Relaxed structures: Ni(111) on Ta-ended TaN(10−12) (tungsten carbide structure)

The metal film is strained to fit the substrate, and the learned potential PET-MAD placed it. DFT then relaxed the substrate's upper half and the film's two nearest planes, with the rest of the film rigid.

The substrate's slab alone (21 N and 21 Ta atoms), relaxed in r2SCAN+rVV10:
42
Lattice="-3.8998 5.2366 0 -7.8439 -2.6183 0 0 0 27.1597" pbc="T T F"
N -7.677 -1.063 5.5
N -6.362 1.555 5.5
N -5.048 4.174 5.5
Ta -7.881 0.678 6.269
Ta -1.351 0.678 6.269
Ta -6.566 3.297 6.269
N -4.537 -1 6.782
N -9.751 1.618 6.782
N -3.222 1.618 6.782
Ta -6.456 -1.676 7.394
Ta -5.141 0.942 7.394
Ta -3.826 3.561 7.394
N -8.457 -0.671 8.01
N -7.142 1.947 8.01
N -5.828 4.566 8.01
Ta -9.082 1.282 8.775
Ta -2.553 1.282 8.775
Ta -7.767 3.9 8.775
N -5.805 -0.364 9.154
N -11.02 2.255 9.154
N -4.491 2.255 9.154
Ta -7.748 -1.027 9.999
Ta -6.434 1.591 9.999
Ta -5.119 4.209 9.999
N -9.691 -0.051 10.458
N -3.162 -0.051 10.458
N -8.376 2.567 10.458
Ta -5.111 -0.712 11.258
Ta -10.326 1.906 11.258
Ta -3.797 1.906 11.258
N -7.056 0.264 11.678
N -0.527 0.264 11.678
N -5.742 2.882 11.678
Ta -9.017 -0.391 12.565
Ta -2.487 -0.391 12.565
Ta -7.702 2.228 12.565
N -4.454 0.597 12.856
N -9.669 3.216 12.856
N -3.14 3.216 12.856
Ta -6.42 -0.057 13.656
Ta -11.634 2.562 13.656
Ta -5.105 2.562 13.656

The strained film alone (40 Ni atoms), relaxed in r2SCAN+rVV10:
40
Lattice="-3.8998 5.2366 0 -7.8439 -2.6183 0 0 0 27.1597" pbc="T T F"
Ni -7.705 -1.728 15.924
Ni -3.783 -0.419 15.924
Ni -6.132 0.105 15.924
Ni -8.48 0.628 15.924
Ni -2.21 1.414 15.924
Ni -4.559 1.938 15.924
Ni -6.907 2.461 15.924
Ni -9.256 2.985 15.924
Ni -2.985 3.77 15.924
Ni -5.334 4.294 15.924
Ni -6.363 -1.28 17.915
Ni -8.712 -0.756 17.915
Ni -2.441 0.03 17.915
Ni -4.79 0.553 17.915
Ni -7.139 1.077 17.915
Ni -9.487 1.601 17.915
Ni -3.217 2.386 17.915
Ni -5.565 2.91 17.915
Ni -7.914 3.433 17.915
Ni -3.992 4.742 17.915
Ni -5.021 -0.828 19.917
Ni -7.37 -0.305 19.917
Ni -9.718 0.219 19.917
Ni -1.099 0.481 19.917
Ni -3.448 1.005 19.917
Ni -5.797 1.528 19.917
Ni -8.145 2.052 19.917
Ni -10.494 2.575 19.917
Ni -4.223 3.361 19.917
Ni -6.572 3.885 19.917
Ni -7.636 -1.701 21.919
Ni -3.714 -0.392 21.919
Ni -6.062 0.132 21.919
Ni -8.411 0.655 21.919
Ni -2.14 1.441 21.919
Ni -4.489 1.965 21.919
Ni -6.838 2.488 21.919
Ni -9.187 3.012 21.919
Ni -2.916 3.797 21.919
Ni -5.265 4.321 21.919
